Relaxed structures from a DFT study of CH2F2 adsorbed on Si(100)-(2×1), with one H on each dimer atom

They can include metastable forms and reference structures, such as a clean host or a free molecule. Learned potentials proposed many of the starting structures, and made any amorphous part.

A slab (CF2H26Si56), relaxed in r2SCAN+rVV10 with the first 32 atoms held:
85
Lattice="10.8715 0 0 0 10.8715 0 0 0 27" pbc="T T F"
H 0.806 0.806 5.006
H 6.239 0.804 5
H 1.912 1.912 5.006
H 7.35 1.914 5
H 3.524 3.524 5.006
H 8.957 3.522 5
H 4.63 4.63 5.006
H 10.068 4.632 5
H 0.804 6.239 5
H 6.242 6.242 5.006
H 7.348 7.348 5.006
H 1.914 7.35 5
H 3.522 8.957 5
H 8.959 8.959 5.006
H 4.632 10.068 5
H 10.066 10.066 5.006
Si 0 0 5.928
Si 5.436 0 5.928
Si 2.718 2.718 5.928
Si 8.154 2.718 5.928
Si 0 5.436 5.928
Si 5.436 5.436 5.928
Si 2.718 8.154 5.928
Si 8.154 8.154 5.928
Si 4.077 1.359 7.287
Si 9.513 1.359 7.287
Si 1.359 4.077 7.287
Si 6.795 4.077 7.287
Si 4.077 6.795 7.287
Si 9.513 6.795 7.287
Si 1.359 9.513 7.287
Si 6.795 9.513 7.287
Si 8.131 0.023 8.643
Si 5.458 2.695 8.643
Si 10.848 2.743 8.644
Si 8.178 5.413 8.644
Si 2.694 5.459 8.644
Si 0.024 8.129 8.644
Si 5.413 8.177 8.643
Si 2.741 10.849 8.643
Si 1.36 1.361 9.917
Si 4.076 4.077 9.918
Si 6.796 6.796 9.917
Si 9.512 9.511 9.916
Si 6.795 1.36 10.083
Si 9.516 4.081 10.086
Si 1.356 6.791 10.086
Si 4.075 9.511 10.083
Si 2.715 2.721 11.236
Si 5.436 5.436 11.231
Si 8.156 8.152 11.235
Si 0.001 10.87 11.228
Si 5.436 0 11.481
Si 8.155 2.721 11.481
Si -0.001 5.438 11.497
Si 2.715 8.152 11.484
Si 9.588 1.282 12.716
Si 4.002 1.434 12.721
Si 1.437 4.001 12.737
Si 6.721 4.156 12.723
Si 4.153 6.718 12.722
Si 9.436 6.877 12.737
Si 6.87 9.438 12.721
Si 1.278 9.586 12.722
Si 2.215 0.499 13.937
Si 0.511 2.197 13.934
Si 4.935 3.222 13.938
Si 3.235 4.925 13.944
Si 7.64 5.949 13.945
Si 5.938 7.651 13.941
Si 8.658 10.37 13.938
Si 10.36 8.671 13.951
H 2.589 0.125 15.334
H 0.126 2.539 15.337
H 5.313 2.844 15.334
H 2.887 5.306 15.346
F 10.869 5.448 15.319
H 7.994 5.572 15.346
H 5.558 8.028 15.335
H 10.735 8.319 15.35
H 8.278 10.757 15.33
C 0.136 5.149 16.646
H 0.941 4.419 16.752
H 10.042 4.801 17.02
F 0.481 6.289 17.296

A slab (CF2H26Si56), relaxed in r2SCAN+rVV10 with the first 32 atoms held:
85
Lattice="10.8715 0 0 0 10.8715 0 0 0 27" pbc="T T F"
H 0.806 0.806 5.006
H 6.239 0.804 5
H 1.912 1.912 5.006
H 7.35 1.914 5
H 3.524 3.524 5.006
H 8.957 3.522 5
H 4.63 4.63 5.006
H 10.068 4.632 5
H 0.804 6.239 5
H 6.242 6.242 5.006
H 7.348 7.348 5.006
H 1.914 7.35 5
H 3.522 8.957 5
H 8.959 8.959 5.006
H 4.632 10.068 5
H 10.066 10.066 5.006
Si 0 0 5.928
Si 5.436 0 5.928
Si 2.718 2.718 5.928
Si 8.154 2.718 5.928
Si 0 5.436 5.928
Si 5.436 5.436 5.928
Si 2.718 8.154 5.928
Si 8.154 8.154 5.928
Si 4.077 1.359 7.287
Si 9.513 1.359 7.287
Si 1.359 4.077 7.287
Si 6.795 4.077 7.287
Si 4.077 6.795 7.287
Si 9.513 6.795 7.287
Si 1.359 9.513 7.287
Si 6.795 9.513 7.287
Si 8.131 0.025 8.644
Si 5.46 2.695 8.644
Si 10.848 2.741 8.644
Si 8.178 5.412 8.644
Si 2.695 5.459 8.643
Si 0.023 8.131 8.643
Si 5.413 8.177 8.643
Si 2.741 10.849 8.643
Si 1.358 1.359 9.918
Si 4.078 4.078 9.917
Si 6.794 6.793 9.916
Si 9.513 9.514 9.916
Si 6.799 1.364 10.086
Si 9.51 4.074 10.087
Si 1.357 6.793 10.084
Si 4.078 9.514 10.083
Si 10.87 0.002 11.234
Si 2.718 2.719 11.232
Si 5.438 5.434 11.234
Si 8.155 8.152 11.229
Si 5.438 0.004 11.481
Si 8.154 2.719 11.497
Si 10.869 5.434 11.485
Si 2.718 8.153 11.481
Si 9.592 1.282 12.735
Si 4.004 1.438 12.722
Si 1.434 3.999 12.725
Si 6.718 4.159 12.735
Si 4.152 6.719 12.72
Si 9.433 6.869 12.723
Si 6.871 9.437 12.717
Si 1.284 9.587 12.72
Si 2.218 0.502 13.937
Si 0.518 2.204 13.946
Si 4.923 3.231 13.943
Si 3.22 4.933 13.941
Si 7.64 5.954 13.95
Si 5.939 7.653 13.936
Si 10.369 8.654 13.938
Si 8.666 10.353 13.936
H 2.597 0.123 15.332
H 0.167 2.578 15.348
F 8.167 2.745 15.321
H 5.278 2.854 15.344
H 2.843 5.311 15.335
H 8.012 5.603 15.35
H 5.558 8.037 15.329
H 10.745 8.279 15.334
H 8.283 10.699 15.338
C 8.3 2.576 16.671
H 8.901 1.682 16.848
H 7.301 2.532 17.11
F 8.955 3.656 17.166

A slab (CF2H26Si56), relaxed in r2SCAN+rVV10 with the first 32 atoms held:
85
Lattice="10.8715 0 0 0 10.8715 0 0 0 27" pbc="T T F"
H 0.806 0.806 5.006
H 6.239 0.804 5
H 1.912 1.912 5.006
H 7.35 1.914 5
H 3.524 3.524 5.006
H 8.957 3.522 5
H 4.63 4.63 5.006
H 10.068 4.632 5
H 0.804 6.239 5
H 6.242 6.242 5.006
H 7.348 7.348 5.006
H 1.914 7.35 5
H 3.522 8.957 5
H 8.959 8.959 5.006
H 4.632 10.068 5
H 10.066 10.066 5.006
Si 0 0 5.928
Si 5.436 0 5.928
Si 2.718 2.718 5.928
Si 8.154 2.718 5.928
Si 0 5.436 5.928
Si 5.436 5.436 5.928
Si 2.718 8.154 5.928
Si 8.154 8.154 5.928
Si 4.077 1.359 7.287
Si 9.513 1.359 7.287
Si 1.359 4.077 7.287
Si 6.795 4.077 7.287
Si 4.077 6.795 7.287
Si 9.513 6.795 7.287
Si 1.359 9.513 7.287
Si 6.795 9.513 7.287
Si 8.131 0.024 8.644
Si 5.46 2.695 8.644
Si 10.848 2.741 8.643
Si 8.177 5.412 8.643
Si 2.695 5.459 8.644
Si 0.024 8.131 8.644
Si 5.413 8.177 8.643
Si 2.741 10.848 8.644
Si 1.358 1.359 9.917
Si 4.078 4.077 9.917
Si 6.795 6.794 9.917
Si 9.513 9.514 9.917
Si 6.795 1.359 10.086
Si 9.512 4.076 10.085
Si 1.36 6.795 10.084
Si 4.077 9.513 10.084
Si 0 0 11.234
Si 2.717 2.718 11.229
Si 5.436 5.436 11.235
Si 8.154 8.153 11.23
Si 5.436 0 11.485
Si 8.153 2.717 11.489
Si 0 5.435 11.483
Si 2.719 8.155 11.485
Si 9.591 1.282 12.73
Si 3.997 1.435 12.722
Si 1.435 3.999 12.721
Si 6.718 4.155 12.731
Si 4.154 6.719 12.726
Si 9.435 6.87 12.721
Si 6.871 9.433 12.723
Si 1.284 9.59 12.726
Si 2.21 0.509 13.947
Si 0.51 2.215 13.948
Si 4.918 3.229 13.939
Si 3.219 4.933 13.943
Si 7.651 5.945 13.948
Si 5.944 7.646 13.947
Si 10.369 8.655 13.943
Si 8.665 10.354 13.939
H 2.592 0.131 15.339
H 0.136 2.602 15.339
H 5.275 2.85 15.338
H 2.842 5.306 15.337
H 8.038 5.572 15.339
H 5.567 8.028 15.34
H 10.742 8.278 15.338
H 8.287 10.714 15.338
H 8.116 2.711 15.489
C 7.896 2.481 16.537
H 7.141 1.701 16.658
F 9.043 2.081 17.147
F 7.461 3.613 17.151
